Relaxed structures: Ni(111) on HfO2(−111) (baddeleyite structure)

The metal film is strained to fit the substrate, and the learned potential PET-MAD placed it. DFT then relaxed the substrate's upper half and the film's two nearest planes, with the rest of the film rigid.

The substrate's slab alone (24 Hf and 48 O atoms), relaxed in r2SCAN+rVV10:
72
Lattice="6.7021 0 0 -0.258 13.0265 0 0 0 27.2938" pbc="T T F"
O 1.703 1.589 5.5
O 4.925 8.103 5.5
O 4.651 2.442 5.941
O 1.171 8.955 5.941
O 3.186 5.781 6.031
O 6.408 12.294 6.031
Hf 6.648 1.502 6.378
O 0.093 3.618 6.38
Hf 3.168 8.015 6.378
O 3.315 10.131 6.38
Hf 4.805 4.388 6.647
Hf 1.325 10.902 6.647
O 6.168 5.974 6.684
O 2.688 12.487 6.684
Hf 3.057 1.513 6.936
Hf 1.404 5.097 6.925
Hf 6.279 8.026 6.936
Hf 4.626 11.61 6.925
O 2.854 3.661 7.434
O 6.076 10.174 7.434
O 5.052 0.548 7.64
O 1.572 7.061 7.64
O 1.117 1.445 7.983
O 4.339 7.959 7.983
O 5.04 4.091 8.615
O 1.56 10.605 8.615
O 1.119 4.788 8.985
O 4.341 11.302 8.985
O 3.332 1.727 9.221
O -0.148 8.24 9.221
Hf 3.088 3.913 9.527
Hf 6.31 10.426 9.527
O 3.292 5.942 9.63
O -0.188 12.456 9.63
Hf 4.828 0.315 9.787
Hf 1.348 6.828 9.787
Hf 1.358 0.984 9.957
Hf 4.58 7.497 9.957
O 6.114 1.894 10.105
O 2.634 8.407 10.105
Hf 6.303 3.931 10.23
Hf 2.823 10.444 10.23
O 6.098 6.084 10.524
O 2.618 12.597 10.524
O 1.585 3.031 10.762
O 4.807 9.545 10.762
O 4.363 3.739 11.138
O 0.883 10.252 11.138
O 1.595 6.378 11.766
O 4.817 12.892 11.766
O 1.143 0.753 12.1
O 4.365 7.266 12.1
O 6.553 4.163 12.325
O 3.073 10.677 12.325
Hf 1.307 2.723 12.814
Hf 6.361 6.307 12.821
Hf 4.529 9.236 12.814
Hf 2.881 12.82 12.821
O 3.243 1.847 13.067
Hf 4.604 3.433 13.105
O 6.465 8.36 13.067
Hf 1.124 9.947 13.105
O 2.615 4.203 13.366
Hf 2.768 6.32 13.368
O 5.837 10.716 13.366
Hf 5.99 12.834 13.368
O 6.228 2.035 13.71
O 2.748 8.548 13.71
O 4.759 5.381 13.813
O 1.279 11.894 13.813
O 1.012 6.234 14.253
O 4.234 12.747 14.253

The strained film alone (68 Ni atoms), relaxed in r2SCAN+rVV10:
68
Lattice="6.7021 0 0 -0.258 13.0265 0 0 0 27.2938" pbc="T T F"
Ni 0.125 0.27 16.554
Ni 4.447 1.036 16.554
Ni 2.066 1.802 16.554
Ni 6.387 2.568 16.554
Ni 4.007 3.335 16.554
Ni 1.626 4.101 16.554
Ni 5.948 4.867 16.554
Ni 3.567 5.633 16.554
Ni 1.186 6.4 16.554
Ni 5.508 7.166 16.554
Ni 3.127 7.932 16.554
Ni 0.747 8.698 16.554
Ni 5.068 9.465 16.554
Ni 2.687 10.231 16.554
Ni 0.307 10.997 16.554
Ni 4.628 11.764 16.554
Ni 2.248 12.53 16.554
Ni 1.514 0.512 18.541
Ni 5.836 1.278 18.541
Ni 3.455 2.045 18.541
Ni 1.074 2.811 18.541
Ni 5.396 3.577 18.541
Ni 3.015 4.343 18.541
Ni 0.635 5.11 18.541
Ni 4.956 5.876 18.541
Ni 2.576 6.642 18.541
Ni 0.195 7.408 18.541
Ni 4.516 8.175 18.541
Ni 2.136 8.941 18.541
Ni 6.457 9.707 18.541
Ni 4.077 10.473 18.541
Ni 1.696 11.24 18.541
Ni 6.017 12.006 18.541
Ni 3.637 12.772 18.541
Ni 2.904 0.756 20.538
Ni 0.523 1.522 20.538
Ni 4.845 2.288 20.538
Ni 2.464 3.054 20.538
Ni 0.084 3.821 20.538
Ni 4.405 4.587 20.538
Ni 2.025 5.353 20.538
Ni 6.346 6.12 20.538
Ni 3.965 6.886 20.538
Ni 1.585 7.652 20.538
Ni 5.906 8.418 20.538
Ni 3.526 9.185 20.538
Ni 1.145 9.951 20.538
Ni 5.466 10.717 20.538
Ni 3.086 11.483 20.538
Ni 0.705 12.25 20.538
Ni 5.027 13.016 20.538
Ni 0.023 0.245 22.54
Ni 4.345 1.011 22.54
Ni 1.964 1.777 22.54
Ni 6.285 2.544 22.54
Ni 3.905 3.31 22.54
Ni 1.524 4.076 22.54
Ni 5.846 4.842 22.54
Ni 3.465 5.609 22.54
Ni 1.084 6.375 22.54
Ni 5.406 7.141 22.54
Ni 3.025 7.907 22.54
Ni 0.645 8.674 22.54
Ni 4.966 9.44 22.54
Ni 2.586 10.206 22.54
Ni 0.205 10.973 22.54
Ni 4.526 11.739 22.54
Ni 2.146 12.505 22.54
